Relaxed point defects in Ga7Te10 (R32)

Each is one defect in a periodic cell, named by the atoms that it adds and removes. Nearby atoms may have rearranged, and its site needn't be the most stable one. Unless it was free, the lattice is the bulk crystal's, which may come from another functional.

P in place of one Te atom (Ga28PTe39, charge +1), loosely relaxed in r2SCAN+rVV10:
68
Lattice="-7.1944 -12.461 0 -14.3887 0 0 0 -8.3073 -11.9242" pbc="T T T"
Te -14.233 -16.622 -11.895
Te -11.331 -13.42 -11.836
Te -17.283 -19.084 -10.855
Ga -14.636 -19.023 -10.774
Te -10.743 -17.883 -10.758
Ga -16.139 -15.138 -10.843
Te -15.039 -12.748 -10.812
Ga -12.08 -15.608 -10.68
Ga -14.355 -8.229 -10.592
Ga -2.965 -11.384 -10.511
Ga -10.205 -9.273 -10.458
Ga -8.425 -16.645 -10.354
Te -12.608 -10.008 -9.643
Te -2.373 -8.949 -9.633
Te -20.951 -18.315 -9.445
Te -4.741 -12.573 -9.097
Te -8.438 -10.338 -8.942
Te -8.346 -14.626 -8.784
Te -16.841 -15.943 -8.416
Te -12.591 -14.885 -8.189
Te -6.626 -6.538 -8.236
Ga -17.34 -13.501 -7.504
Ga -8.448 -8.276 -7.42
Ga -14.461 -16.583 -7.277
Ga -10.165 -15.528 -7.174
Te -15.105 -12.123 -7.114
Ga -16.397 -9.81 -7.127
Ga -12.17 -9.359 -7.084
Te -10.816 -7.076 -7.04
Ga -14.799 -6.053 -7.017
Te -3.011 -5.8 -7.034
Te -4.336 -9.401 -6.088
Te -14.433 -8.447 -5.96
Te -7.245 -12.549 -5.934
Te -11.458 -11.561 -5.93
Te -13.685 -4.657 -5.055
P -10.176 -14.957 -4.87
Te -18.009 -13.795 -4.937
Ga -5.032 -11.548 -4.824
Ga -9.182 -11.085 -4.799
Te -7.913 -8.756 -4.841
Ga -7.324 -4.073 -4.803
Ga -7.857 -14.816 -4.687
Ga -3.213 -4.804 -4.571
Ga -15.66 -12.542 -4.526
Ga -10.125 -7.316 -4.471
Te -5.532 -5.806 -3.804
Te -13.793 -14.215 -3.698
Te -9.599 -4.853 -3.647
Te -15.642 -10.451 -3.035
Te -15.692 -5.988 -3.028
Te -11.911 -8.313 -2.935
Te -5.386 -10.717 -2.305
Te -13.792 -2.206 -2.282
Te -9.562 -11.752 -2.231
Ga -17.387 -11.514 -1.494
Ga -10.101 -9.308 -1.408
Ga -15.568 -3.874 -1.408
Ga -4.996 -4.993 -1.338
Te -3.571 -2.764 -1.186
Ga -7.425 -1.755 -1.154
Ga -7.193 -12.304 -1.145
Ga -9.102 -5.605 -1.125
Te -10.073 -1.691 -1.103
Te -7.831 -7.925 -1.02
Te -17.833 -7.12 -0.926
Te -13.115 -12.444 -0.021
Te -7.126 -4.182 -0.011

P in place of one Te atom (Ga28PTe39, atomic moments summing to 0.6 μB), relaxed in r2SCAN+rVV10:
68
Lattice="-7.1944 -12.461 0 -14.3887 0 0 0 -8.3073 -11.9242" pbc="T T T"
Te -14.308 -16.604 -11.881
Te -11.388 -13.432 -11.883
Te -5.931 -8.305 -11.908
Te -17.288 -19.087 -10.83
Ga -14.639 -19.012 -10.762
Te -10.766 -17.868 -10.779
Ga -16.249 -15.158 -10.788
Te -15.07 -12.797 -10.813
Ga -12.132 -15.607 -10.693
Ga -14.375 -8.266 -10.652
Ga -2.955 -11.401 -10.497
Ga -8.432 -16.643 -10.389
Ga -10.224 -9.275 -10.443
Te -20.959 -18.343 -9.563
Te -12.628 -10.018 -9.637
Te -2.375 -8.96 -9.638
Te -4.735 -12.556 -9.054
Te -8.457 -10.335 -8.923
Te -8.389 -14.605 -8.843
Te -16.811 -15.944 -8.311
Te -12.586 -14.882 -8.188
Te -6.615 -6.53 -8.222
Ga -17.339 -13.491 -7.462
Ga -8.446 -8.265 -7.412
Ga -14.419 -16.578 -7.224
Ga -10.16 -15.541 -7.189
Te -15.11 -12.086 -7.097
Ga -16.376 -9.755 -7.112
Ga -12.19 -9.34 -7.079
Ga -14.712 -5.95 -7.074
Te -10.811 -7.068 -7.048
Te -2.942 -5.79 -7.048
Te -4.306 -9.348 -6.043
Te -14.42 -8.361 -5.972
Te -7.247 -12.508 -5.935
Te -11.465 -11.538 -5.923
Te -13.353 -4.364 -5.538
P -10.101 -14.989 -4.891
Te -17.994 -13.748 -4.889
Ga -7.775 -14.879 -4.8
Ga -5.033 -11.515 -4.83
Ga -9.183 -11.071 -4.798
Te -7.928 -8.725 -4.829
Ga -7.24 -4.093 -4.753
Ga -15.645 -12.51 -4.506
Ga -10.145 -7.288 -4.467
Ga -3.066 -4.841 -4.544
Te -5.44 -5.807 -3.773
Te -13.773 -14.193 -3.682
Te -9.572 -4.829 -3.662
Te -15.633 -10.426 -3.006
Te -15.716 -6.102 -2.997
Te -11.929 -8.304 -2.939
Te -5.415 -10.751 -2.295
Te -13.813 -2.316 -2.334
Te -9.575 -11.783 -2.248
Ga -17.394 -11.49 -1.481
Ga -15.594 -4.015 -1.457
Ga -10.12 -9.33 -1.431
Ga -4.995 -5.047 -1.268
Ga -7.199 -12.423 -1.201
Te -3.57 -2.82 -1.166
Te -7.875 -7.916 -1.06
Ga -9.133 -5.59 -1.135
Ga -7.43 -1.753 -1.149
Te -10.08 -1.668 -1.093
Te -18.217 -7.275 -0.522
Te -7.157 -4.172 -0.015

P in place of one Te atom (Ga56PTe79, charge -1), relaxed in r2SCAN+rVV10:
136
Lattice="0 16.6147 5.9621 14.3887 -8.3073 5.9621 14.3887 8.3073 -5.9621" pbc="T T T"
Ga 14.393 8.318 -4.723
Te 16.151 6.582 -3.681
Te 12.023 7.642 -3.68
Te 15.008 10.691 -3.669
Te 13.134 14.486 -2.96
Ga 11.455 3.099 -1.479
Ga 20.344 8.351 -1.463
Ga 12.433 6.892 -1.152
Ga 16.592 7.327 -1.151
Ga 11.447 13.531 -1.235
Te 13.678 4.547 -1.116
Te 17.999 9.576 -1.11
Ga 14.124 10.737 -1.135
Te 11.5 10.83 -1.112
Te 8.455 -0.002 0.007
Te 7.198 4.149 0.027
Te 2.977 5.148 0.003
Te 17.369 5.147 0.001
Te 10.167 7.321 0.007
Te 24.543 7.306 -0.007
Te 14.386 8.305 -0.032
Te 15.614 12.476 0.034
Te 14.366 16.563 0.028
Te 10.161 17.557 -0.004
Te 17.348 19.752 -0.007
Te 21.617 4.163 0.056
Te 4.293 1.657 1.114
Te 18.688 1.661 1.11
Te 10.811 2.878 1.111
Te 25.198 2.878 1.128
Ga 9.419 5.131 1.142
Te 6.497 7.922 1.116
Te 20.876 7.915 1.116
P 11.577 14.053 1.057
Ga 13.903 14.127 1.114
Te 17.999 15.337 1.113
Ga 16.561 17.564 1.141
Ga 12.433 17.984 1.143
Te 13.665 20.341 1.112
Ga 14.384 -0.005 1.222
Ga 6.941 1.744 1.15
Ga 21.34 1.754 1.158
Ga 23.826 5.142 1.226
Ga 5.248 5.583 1.153
Ga 19.639 5.571 1.158
Ga 7.22 12.458 1.242
Ga 21.59 12.461 1.239
Ga 11.433 11.741 1.436
Ga 4.176 -0.993 1.468
Ga 18.56 -0.986 1.47
Ga 13.161 4.104 1.465
Ga 27.539 4.115 1.51
Ga 4.26 9.347 1.478
Ga 18.642 9.339 1.47
Ga 20.344 16.566 1.461
Ga 11.458 21.796 1.475
Te 9.028 10.783 2.228
Te 16.149 -1.722 2.286
Te 12.019 -0.666 2.289
Te 15.005 2.38 2.279
Te 23.347 10.734 2.285
Te 4.834 11.806 2.285
Te 19.218 11.795 2.284
Te 7.85 14.85 2.273
Te 22.197 14.851 2.284
Te 5.967 -2.023 2.983
Te 20.353 -2.015 2.986
Te 13.156 6.175 2.975
Te 2.467 8.293 2.975
Te 16.852 8.31 2.988
Te 27.537 10.428 2.986
Te 13.081 10.457 2.971
Te 20.353 18.628 2.984
Te 9.659 20.762 2.979
Te 14.974 14.234 3.613
Te 7.799 1.766 3.68
Te 22.195 1.779 3.683
Te 4.826 4.812 3.677
Te 19.226 4.811 3.681
Te 8.955 5.874 3.671
Te 23.397 5.88 3.737
Te 12.005 17.261 3.677
Te 16.133 18.326 3.673
Ga 11.441 -5.182 4.51
Ga 20.357 0.059 4.495
Ga 11.369 5.143 4.494
Ga 4.257 7.269 4.496
Ga 18.648 7.266 4.489
Ga 13.169 12.518 4.473
Ga 27.543 12.494 4.5
Ga 4.172 17.601 4.491
Ga 18.549 17.604 4.488
Ga 7.198 4.155 4.73
Ga 21.613 4.184 4.738
Ga 14.378 16.587 4.713
Ga 12.426 -1.43 4.813
Ga 16.596 -0.98 4.811
Ga 14.133 2.404 4.804
Te 11.484 2.495 4.845
Te 6.489 8.702 4.842
Te 20.874 8.705 4.846
Ga 5.237 11.04 4.809
Ga 19.625 11.039 4.813
Ga 23.807 11.443 4.827
Ga 9.418 11.48 4.761
Te 10.806 13.735 4.828
Ga 6.954 14.866 4.788
Ga 21.322 14.868 4.811
Te 4.301 14.953 4.843
Te 18.672 14.954 4.847
Te 13.676 -3.759 4.873
Te 17.999 1.267 4.859
Te 25.19 13.708 4.859
Te 14.382 0.003 5.932
Te 7.202 12.462 5.917
Te 21.584 12.459 5.931
Te 15.643 4.151 5.965
Te 14.393 8.308 5.987
Te 10.151 9.312 5.976
Te 17.352 11.473 5.956
Te 22.84 16.612 5.961
Te 11.491 5.815 7.076
Ga 14.14 5.908 7.117
Te 18.007 7.039 7.076
Ga 16.606 9.288 7.114
Ga 12.429 9.74 7.109
Te 13.669 12.075 7.067
Ga 11.369 3.166 7.431
Ga 20.375 8.244 7.435
Ga 11.432 13.5 7.402
Te 20.348 10.326 8.935
Te 9.661 12.462 8.939
Te 14.992 5.919 9.647
Te 12.011 8.975 9.639
Te 16.145 10.028 9.64
Ga 14.38 8.309 10.693

Sn in place of one Te atom (Ga28SnTe39), relaxed in r2SCAN+rVV10:
68
Lattice="-7.1944 -12.461 0 -14.3887 0 0 0 -8.3073 -11.9242" pbc="T T T"
Te -14.483 -16.503 -11.866
Te -4.322 -15.604 -11.826
Ga -14.64 -19.05 -10.895
Te -17.352 -19.095 -10.795
Te -10.833 -17.864 -10.82
Ga -12.24 -15.607 -10.784
Te -15.145 -12.811 -10.769
Ga -16.42 -15.134 -10.726
Ga -14.342 -8.288 -10.655
Ga -10.225 -9.283 -10.464
Ga -8.469 -16.651 -10.444
Ga -2.969 -11.396 -10.423
Te -20.996 -18.346 -9.607
Te -12.621 -10.06 -9.623
Te -2.361 -8.945 -9.631
Te -8.349 -10.291 -9.019
Te -8.432 -14.577 -8.935
Te -4.733 -12.411 -8.862
Te -6.577 -6.581 -8.342
Te -16.779 -15.955 -8.208
Te -12.638 -14.904 -8.237
Ga -10.221 -15.617 -7.425
Ga -17.309 -13.497 -7.4
Ga -8.401 -8.259 -7.45
Ga -14.375 -16.69 -7.262
Te -15.07 -12.066 -7.053
Ga -16.308 -9.722 -7.104
Ga -12.182 -9.325 -7.097
Te -10.776 -7.083 -7.09
Ga -14.636 -5.903 -7.076
Te -2.894 -5.803 -7.045
Te -7.17 -12.467 -5.938
Te -11.42 -11.513 -5.934
Te -14.37 -8.312 -5.948
Te -13.118 -4.167 -5.913
Te -4.079 -9.261 -5.768
Te -7.919 -8.715 -4.851
Te -10.1 -14.941 -4.843
Ga -7.454 -14.871 -4.796
Te -17.948 -13.725 -4.816
Ga -4.97 -11.486 -4.803
Ga -9.137 -11.067 -4.788
Ga -7.199 -4.302 -4.81
Ga -15.52 -12.663 -4.497
Ga -10.163 -7.301 -4.498
Ga -3.036 -5.125 -4.47
Te -13.759 -14.43 -3.76
Te -5.419 -5.943 -3.671
Te -9.572 -4.855 -3.707
Te -11.941 -8.337 -2.97
Te -15.662 -6.165 -2.928
Te -15.353 -10.68 -2.762
Te -5.397 -10.707 -2.289
Te -13.792 -2.39 -2.264
Te -9.507 -11.813 -2.239
Ga -10.141 -9.36 -1.458
Ga -17.453 -11.547 -1.398
Ga -15.66 -4.077 -1.436
Ga -7.122 -12.448 -1.201
Ga -9.178 -5.576 -1.16
Te -7.927 -7.913 -1.104
Ga -5.031 -5.144 -1.145
Te -3.646 -2.875 -1.079
Te -10.157 -1.711 -1.094
Ga -7.432 -1.731 -1.123
Sn -13.275 -11.876 -0.992
Te -11.457 -5.128 -0.026
Te -7.232 -4.165 -0.022

Sn in place of one Te atom (Ga28SnTe39, charge -2), relaxed in r2SCAN+rVV10:
68
Lattice="-7.1944 -12.461 0 -14.3887 0 0 0 -8.3073 -11.9242" pbc="T T T"
Te -4.273 -15.644 -11.886
Te -5.915 -8.326 -11.906
Te -17.283 -19.114 -10.822
Ga -14.626 -19.018 -10.772
Te -10.788 -17.87 -10.824
Ga -12.195 -15.626 -10.783
Ga -16.363 -15.214 -10.772
Te -15.113 -12.881 -10.79
Ga -14.377 -8.266 -10.69
Ga -2.954 -11.444 -10.492
Ga -10.225 -9.298 -10.455
Ga -8.445 -16.637 -10.438
Te -12.636 -10.035 -9.676
Te -2.364 -8.979 -9.666
Te -20.988 -18.356 -9.611
Te -8.429 -14.556 -8.996
Te -4.734 -12.458 -8.942
Te -8.45 -10.352 -8.934
Te -12.606 -14.895 -8.297
Te -16.761 -15.968 -8.228
Te -6.576 -6.543 -8.24
Ga -17.322 -13.5 -7.442
Ga -8.415 -8.275 -7.428
Ga -14.345 -16.58 -7.215
Ga -10.138 -15.449 -7.207
Te -15.097 -12.061 -7.087
Ga -16.329 -9.701 -7.124
Ga -12.174 -9.36 -7.109
Te -10.777 -7.081 -7.092
Ga -14.636 -5.853 -7.051
Te -2.858 -5.72 -7.025
Te -11.416 -11.596 -5.99
Te -14.368 -8.313 -5.997
Te -7.163 -12.512 -5.927
Te -4.195 -9.241 -5.95
Te -13.079 -4.166 -5.89
Te -17.984 -13.702 -4.867
Ga -5.01 -11.443 -4.859
Ga -7.646 -15.001 -4.775
Ga -9.141 -11.146 -4.826
Te -7.932 -8.758 -4.847
Sn -10.275 -14.644 -4.673
Ga -7.164 -4.206 -4.741
Ga -15.629 -12.516 -4.508
Ga -10.14 -7.297 -4.506
Ga -3.072 -4.846 -4.448
Te -13.796 -14.25 -3.685
Te -5.461 -5.972 -3.722
Te -9.565 -4.832 -3.715
Te -15.578 -10.45 -2.984
Te -11.915 -8.374 -3.005
Te -15.724 -6.184 -2.972
Te -9.538 -11.814 -2.256
Te -5.404 -10.747 -2.295
Te -13.697 -2.395 -2.248
Ga -17.386 -11.479 -1.485
Ga -10.108 -9.363 -1.464
Ga -15.541 -4.124 -1.485
Ga -7.151 -12.489 -1.23
Ga -9.134 -5.585 -1.176
Ga -4.972 -5.182 -1.236
Te -3.555 -2.925 -1.162
Te -7.893 -7.924 -1.12
Ga -7.421 -1.767 -1.149
Te -10.063 -1.661 -1.107
Te -11.451 -5.168 -0.102
Te -7.163 -4.175 -0.051
Te -14.404 -8.32 0

Sn in place of one Te atom (Ga28SnTe39, charge -1, atomic moments summing to 0.6 μB), relaxed in r2SCAN+rVV10:
68
Lattice="-7.1944 -12.461 0 -14.3887 0 0 0 -8.3073 -11.9242" pbc="T T T"
Te -5.905 -8.329 -11.902
Te -4.288 -15.654 -11.842
Te -17.286 -19.122 -10.823
Ga -14.63 -19.025 -10.782
Te -10.796 -17.884 -10.827
Ga -12.197 -15.637 -10.845
Ga -16.369 -15.217 -10.751
Te -15.126 -12.873 -10.768
Ga -14.388 -8.25 -10.686
Ga -8.459 -16.637 -10.452
Ga -2.958 -11.426 -10.465
Ga -10.218 -9.306 -10.464
Te -12.639 -10.033 -9.69
Te -2.373 -8.959 -9.656
Te -21 -18.335 -9.601
Te -8.427 -14.523 -9.029
Te -4.736 -12.445 -8.924
Te -8.445 -10.352 -8.935
Te -12.66 -14.865 -8.363
Te -6.562 -6.543 -8.257
Te -16.752 -15.972 -8.205
Ga -10.226 -15.369 -7.38
Ga -17.322 -13.501 -7.431
Ga -8.408 -8.267 -7.444
Ga -14.33 -16.596 -7.214
Te -15.098 -12.05 -7.086
Ga -16.338 -9.697 -7.12
Ga -12.2 -9.34 -7.134
Te -10.782 -7.087 -7.1
Ga -14.626 -5.828 -7.039
Te -2.865 -5.594 -6.952
Te -11.43 -11.548 -5.976
Te -4.206 -9.24 -5.955
Te -14.384 -8.296 -5.991
Te -7.153 -12.501 -5.933
Te -13.075 -4.14 -5.878
Te -17.968 -13.69 -4.854
Ga -9.128 -11.108 -4.854
Te -7.925 -8.74 -4.86
Sn -10.213 -14.869 -4.783
Ga -4.999 -11.437 -4.839
Ga -7.567 -14.942 -4.731
Ga -7.137 -4.201 -4.74
Ga -15.604 -12.508 -4.507
Ga -10.143 -7.294 -4.513
Ga -3.119 -5.014 -4.325
Te -13.757 -14.247 -3.69
Te -5.496 -6.009 -3.656
Te -9.547 -4.828 -3.735
Te -15.57 -10.446 -2.982
Te -11.925 -8.376 -3.019
Te -15.68 -6.198 -2.922
Te -9.54 -11.85 -2.3
Te -5.403 -10.733 -2.288
Te -13.696 -2.388 -2.214
Ga -17.383 -11.476 -1.488
Ga -10.136 -9.393 -1.484
Ga -15.549 -4.111 -1.45
Ga -7.159 -12.467 -1.228
Ga -9.142 -5.591 -1.198
Ga -4.989 -5.188 -1.17
Ga -7.408 -1.761 -1.159
Te -7.916 -7.947 -1.134
Te -3.568 -2.932 -1.141
Te -10.053 -1.661 -1.119
Te -11.461 -5.165 -0.128
Te -14.423 -8.322 -0.008
Te -7.19 -4.171 -0.047

Mn in place of one Ga atom (Ga27MnTe40, charge +2, atomic moments summing to 3.9 μB), relaxed in r2SCAN+rVV10:
68
Lattice="-7.1944 -12.461 0 -14.3887 0 0 0 -8.3073 -11.9242" pbc="T T T"
Te -7.161 -12.53 -11.891
Te -5.937 -8.38 -11.824
Te -17.309 -19.113 -10.817
Ga -14.663 -19.057 -10.768
Te -10.749 -17.931 -10.784
Ga -12.175 -15.713 -10.784
Ga -16.226 -15.152 -10.839
Te -15.003 -12.851 -10.826
Ga -14.243 -8.226 -10.605
Mn -2.915 -11.387 -10.519
Ga -8.415 -16.672 -10.427
Ga -10.204 -9.288 -10.412
Te -2.245 -8.898 -9.693
Te -12.577 -10.06 -9.554
Te -20.892 -18.274 -9.536
Te -8.441 -14.589 -8.929
Te -4.722 -12.19 -8.77
Te -8.487 -10.357 -8.832
Te -16.886 -15.909 -8.374
Te -12.621 -14.852 -8.325
Te -6.634 -6.482 -8.232
Ga -10.25 -15.648 -7.441
Ga -17.295 -13.477 -7.445
Ga -8.433 -8.238 -7.398
Ga -14.477 -16.519 -7.287
Ga -16.235 -9.785 -7.248
Te -15.023 -12.131 -7.064
Ga -12.208 -9.208 -7.068
Ga -14.724 -5.918 -7.1
Te -2.968 -5.839 -7.066
Te -10.782 -6.99 -7.038
Te -4.357 -9.671 -6.445
Te -14.463 -8.311 -5.956
Te -7.277 -12.512 -5.941
Te -13.35 -4.406 -5.503
Te -11.611 -11.111 -5.389
Te -10.225 -14.904 -4.878
Te -17.97 -13.816 -4.878
Ga -5.019 -11.617 -4.818
Te -7.857 -8.687 -4.815
Ga -7.235 -4.048 -4.811
Ga -7.587 -14.843 -4.732
Ga -9.087 -11.026 -4.696
Ga -15.656 -12.51 -4.495
Ga -10.066 -7.243 -4.489
Ga -3.134 -5.075 -4.527
Te -5.527 -5.846 -3.786
Te -9.533 -4.806 -3.666
Te -13.811 -14.198 -3.628
Te -15.674 -10.409 -3.027
Te -11.865 -8.362 -2.969
Te -15.735 -6.128 -2.94
Te -5.357 -10.734 -2.35
Te -13.782 -2.342 -2.255
Te -9.488 -11.838 -2.187
Ga -17.374 -11.528 -1.462
Ga -10.044 -9.397 -1.405
Ga -15.65 -4.004 -1.402
Ga -5.002 -5.051 -1.277
Ga -7.076 -12.406 -1.157
Ga -9.045 -5.641 -1.168
Te -3.617 -2.837 -1.23
Te -7.812 -7.981 -1.086
Ga -7.45 -1.795 -1.09
Te -10.095 -1.708 -1.05
Te -18.202 -7.281 -0.568
Te -11.527 -5.444 -0.428
Te -14.351 -8.388 -0.008

Mn in place of one Ga atom (Ga27MnTe40, atomic moments summing to 3.9 μB), relaxed in r2SCAN+rVV10:
68
Lattice="-7.1944 -12.461 0 -14.3887 0 0 0 -8.3073 -11.9242" pbc="T T T"
Te -14.406 -16.629 -11.911
Te -5.922 -8.321 -11.877
Te -4.358 -15.474 -11.64
Te -17.301 -19.104 -10.823
Ga -14.649 -19.019 -10.775
Te -10.79 -17.856 -10.809
Ga -12.199 -15.611 -10.802
Ga -16.324 -15.17 -10.756
Te -15.041 -12.882 -10.795
Ga -14.316 -8.214 -10.694
Ga -8.432 -16.64 -10.454
Mn -2.924 -11.387 -10.508
Ga -10.216 -9.289 -10.45
Te -12.625 -10.02 -9.663
Te -2.292 -8.891 -9.7
Te -20.94 -18.307 -9.605
Te -8.413 -14.576 -8.936
Te -8.447 -10.343 -8.92
Te -4.718 -12.301 -8.803
Te -12.6 -14.888 -8.266
Te -16.756 -15.962 -8.225
Te -6.609 -6.526 -8.233
Ga -10.199 -15.643 -7.435
Ga -17.292 -13.514 -7.416
Ga -8.437 -8.266 -7.423
Ga -14.36 -16.585 -7.182
Ga -16.239 -9.747 -7.243
Te -15.045 -12.111 -7.082
Ga -12.188 -9.329 -7.114
Te -10.801 -7.07 -7.074
Ga -14.638 -5.903 -7.093
Te -2.892 -5.833 -7.048
Te -4.351 -9.631 -6.434
Te -14.401 -8.324 -5.975
Te -7.241 -12.501 -5.914
Te -11.455 -11.515 -5.934
Te -13.135 -4.185 -5.885
Te -10.124 -14.961 -4.86
Ga -7.476 -14.892 -4.768
Te -17.944 -13.762 -4.837
Ga -5.011 -11.569 -4.812
Ga -9.183 -11.066 -4.775
Te -7.927 -8.728 -4.839
Ga -7.163 -4.161 -4.713
Ga -15.599 -12.504 -4.499
Ga -10.148 -7.277 -4.488
Ga -3.031 -5.134 -4.474
Te -5.424 -5.935 -3.691
Te -9.546 -4.827 -3.691
Te -13.771 -14.223 -3.646
Te -15.65 -10.4 -3.031
Te -11.936 -8.331 -2.988
Te -15.663 -6.174 -2.921
Te -5.381 -10.685 -2.343
Te -13.788 -2.365 -2.251
Te -9.56 -11.805 -2.233
Ga -17.389 -11.475 -1.479
Ga -10.142 -9.345 -1.46
Ga -15.64 -4.09 -1.411
Ga -7.146 -12.402 -1.24
Ga -4.98 -5.116 -1.172
Te -3.605 -2.888 -1.22
Te -7.908 -7.919 -1.12
Ga -9.154 -5.574 -1.147
Ga -7.436 -1.751 -1.122
Te -10.085 -1.652 -1.106
Te -11.462 -5.135 -0.076
Te -7.196 -4.159 -0.021

Mn in place of one Ga atom (Ga27MnTe40, charge -2, atomic moments summing to 3.9 μB), relaxed in r2SCAN+rVV10:
68
Lattice="-7.1944 -12.461 0 -14.3887 0 0 0 -8.3073 -11.9242" pbc="T T T"
Te -14.382 -16.615 -11.87
Te -4.245 -15.652 -11.912
Te -17.303 -19.106 -10.765
Ga -14.658 -19.024 -10.755
Te -10.76 -17.867 -10.776
Te -15.117 -12.863 -10.765
Ga -12.162 -15.625 -10.748
Ga -16.361 -15.208 -10.741
Ga -14.369 -8.275 -10.7
Ga -8.37 -16.656 -10.471
Ga -2.96 -11.422 -10.462
Ga -10.234 -9.304 -10.464
Te -20.917 -18.371 -9.708
Te -12.647 -10.052 -9.666
Te -2.358 -8.974 -9.652
Te -8.466 -14.564 -8.977
Te -4.731 -12.498 -8.948
Te -8.444 -10.328 -8.942
Te -16.767 -15.981 -8.209
Te -12.626 -14.863 -8.24
Te -6.589 -6.545 -8.236
Ga -10.199 -15.646 -7.42
Ga -17.344 -13.517 -7.396
Ga -8.443 -8.269 -7.41
Ga -14.364 -16.604 -7.198
Te -15.108 -12.086 -7.112
Ga -16.321 -9.727 -7.11
Ga -12.222 -9.342 -7.11
Te -10.81 -7.083 -7.111
Mn -14.623 -5.894 -7.125
Te -2.962 -5.805 -7.099
Te -20.242 -16.529 -5.999
Te -11.412 -11.533 -5.976
Te -4.237 -9.289 -6.001
Te -14.39 -8.364 -5.962
Te -7.175 -12.435 -5.94
Te -10.058 -14.948 -4.83
Ga -7.39 -14.868 -4.838
Te -17.959 -13.697 -4.796
Ga -4.979 -11.453 -4.795
Ga -9.153 -11.054 -4.8
Te -7.931 -8.695 -4.806
Ga -7.18 -4.144 -4.727
Ga -15.61 -12.468 -4.505
Ga -10.171 -7.268 -4.51
Ga -3.014 -5.142 -4.542
Te -13.766 -14.211 -3.675
Te -5.432 -5.879 -3.685
Te -9.571 -4.802 -3.701
Te -15.631 -10.404 -2.981
Te -11.933 -8.343 -2.983
Te -15.628 -6.165 -2.984
Te -9.57 -11.805 -2.262
Te -5.438 -10.713 -2.275
Te -13.769 -2.379 -2.276
Ga -15.604 -4.114 -1.453
Ga -17.405 -11.446 -1.447
Ga -10.135 -9.341 -1.446
Ga -7.186 -12.462 -1.234
Te -7.903 -7.905 -1.171
Ga -9.156 -5.576 -1.175
Ga -4.984 -5.151 -1.158
Ga -7.448 -1.748 -1.155
Te -3.582 -2.902 -1.146
Te -10.092 -1.644 -1.141
Te -11.457 -5.15 -0.059
Te -13.13 -12.451 -0.004
Te -7.201 -4.157 -0.028

Mn in place of one Ga atom (Ga27MnTe40, charge -1, atomic moments summing to 4.5 μB), relaxed in r2SCAN+rVV10:
68
Lattice="-7.1944 -12.461 0 -14.3887 0 0 0 -8.3073 -11.9242" pbc="T T T"
Te -14.392 -16.634 -11.898
Te -5.915 -8.347 -11.873
Te -17.28 -19.113 -10.816
Ga -14.625 -19.027 -10.773
Te -10.776 -17.851 -10.805
Ga -12.195 -15.611 -10.79
Ga -16.357 -15.19 -10.764
Te -15.059 -12.908 -10.81
Ga -14.384 -8.253 -10.653
Mn -2.962 -11.419 -10.481
Ga -8.409 -16.647 -10.446
Ga -10.229 -9.296 -10.445
Te -12.638 -10.034 -9.653
Te -20.936 -18.333 -9.603
Te -2.354 -8.895 -9.648
Te -8.404 -14.569 -8.945
Te -4.801 -12.517 -8.92
Te -8.44 -10.341 -8.93
Te -12.605 -14.877 -8.259
Te -16.76 -15.957 -8.225
Te -6.578 -6.538 -8.23
Ga -17.376 -13.485 -7.461
Ga -10.194 -15.61 -7.432
Ga -8.415 -8.268 -7.423
Ga -14.372 -16.593 -7.206
Ga -16.355 -9.711 -7.175
Te -15.119 -12.068 -7.088
Ga -12.19 -9.328 -7.112
Te -10.785 -7.075 -7.078
Ga -14.626 -5.902 -7.083
Te -2.884 -5.795 -7.062
Te -4.235 -9.282 -5.987
Te -14.39 -8.324 -5.986
Te -7.211 -12.463 -5.928
Te -11.456 -11.513 -5.93
Te -13.121 -4.153 -5.915
Te -10.107 -14.942 -4.856
Ga -7.455 -14.859 -4.779
Te -17.978 -13.712 -4.848
Ga -4.987 -11.468 -4.838
Ga -9.174 -11.074 -4.776
Te -7.932 -8.722 -4.832
Ga -7.172 -4.144 -4.738
Ga -15.626 -12.494 -4.512
Ga -10.149 -7.274 -4.49
Ga -3.035 -5.128 -4.483
Te -13.783 -14.213 -3.674
Te -5.443 -5.907 -3.719
Te -9.552 -4.818 -3.701
Te -15.594 -10.437 -2.977
Te -11.932 -8.331 -2.982
Te -15.622 -6.162 -2.981
Te -5.409 -10.728 -2.299
Te -9.563 -11.808 -2.232
Te -13.793 -2.374 -2.248
Ga -17.394 -11.475 -1.478
Ga -10.131 -9.345 -1.457
Ga -15.638 -4.113 -1.425
Ga -7.162 -12.433 -1.2
Ga -9.143 -5.57 -1.157
Ga -4.963 -5.16 -1.175
Te -3.603 -2.921 -1.226
Te -7.9 -7.919 -1.116
Ga -7.425 -1.767 -1.14
Te -10.074 -1.659 -1.098
Te -11.452 -5.142 -0.077
Te -18.613 -7.365 -0.028
Te -7.179 -4.178 -0.03
